Relaxed structures from a DFT study of a free-standing 3.09 nm thick (10-10) film of Os (P63/mmc); 26 atomic layers, both faces Os-terminated and cut 0.79 Å above the next layer

They can include metastable forms, forms that only their symmetry keeps from distorting, and reference structures, such as a clean host or a free molecule. Many lattices were held, and may come from another functional.

A film (26 Os atoms), relaxed in PBEsol:
26
Lattice="2.7405 0 0 0 4.3192 0 0 0 44.3" pbc="T T F"
Os 1.37 3.239 7.714
Os 0 1.08 8.361
Os 0 3.239 9.942
Os 1.37 1.08 10.715
Os 1.37 3.239 12.315
Os 0 1.08 13.097
Os 0 3.239 14.673
Os 1.37 1.08 15.454
Os 1.37 3.239 17.028
Os 0 1.08 17.814
Os 0 3.239 19.397
Os 1.37 1.08 20.182
Os 1.37 3.239 21.757
Os 0 1.08 22.543
Os 0 3.239 24.118
Os 1.37 1.08 24.903
Os 1.37 3.239 26.486
Os 0 1.08 27.272
Os 0 3.239 28.846
Os 1.37 1.08 29.627
Os 1.37 3.239 31.203
Os 0 1.08 31.985
Os 0 3.239 33.585
Os 1.37 1.08 34.358
Os 1.37 3.239 35.939
Os 0 1.08 36.586

A film (26 Os atoms), relaxed in r2SCAN:
26
Lattice="2.7405 0 0 0 4.3192 0 0 0 44.3" pbc="T T F"
Os 1.37 3.239 7.642
Os 0 1.08 8.307
Os 0 3.239 9.89
Os 1.37 1.08 10.672
Os 1.37 3.239 12.272
Os 0 1.08 13.062
Os 0 3.239 14.642
Os 1.37 1.08 15.431
Os 1.37 3.239 17.008
Os 0 1.08 17.802
Os 0 3.239 19.384
Os 1.37 1.08 20.177
Os 1.37 3.239 21.754
Os 0 1.08 22.546
Os 0 3.239 24.123
Os 1.37 1.08 24.916
Os 1.37 3.239 26.498
Os 0 1.08 27.292
Os 0 3.239 28.869
Os 1.37 1.08 29.658
Os 1.37 3.239 31.238
Os 0 1.08 32.028
Os 0 3.239 33.628
Os 1.37 1.08 34.41
Os 1.37 3.239 35.993
Os 0 1.08 36.658

A film (26 Os atoms, net moment 0.9 μB), relaxed in r2SCAN:
26
Lattice="2.7405 0 0 0 4.3192 0 0 0 44.3" pbc="T T F"
Os 1.37 3.239 7.645
Os 0 1.08 8.306
Os 0 3.239 9.889
Os 1.37 1.08 10.669
Os 1.37 3.239 12.272
Os 0 1.08 13.062
Os 0 3.239 14.642
Os 1.37 1.08 15.431
Os 1.37 3.239 17.008
Os 0 1.08 17.802
Os 0 3.239 19.384
Os 1.37 1.08 20.176
Os 1.37 3.239 21.754
Os 0 1.08 22.546
Os 0 3.239 24.124
Os 1.37 1.08 24.916
Os 1.37 3.239 26.498
Os 0 1.08 27.292
Os 0 3.239 28.869
Os 1.37 1.08 29.658
Os 1.37 3.239 31.238
Os 0 1.08 32.028
Os 0 3.239 33.631
Os 1.37 1.08 34.411
Os 1.37 3.239 35.994
Os 0 1.08 36.655
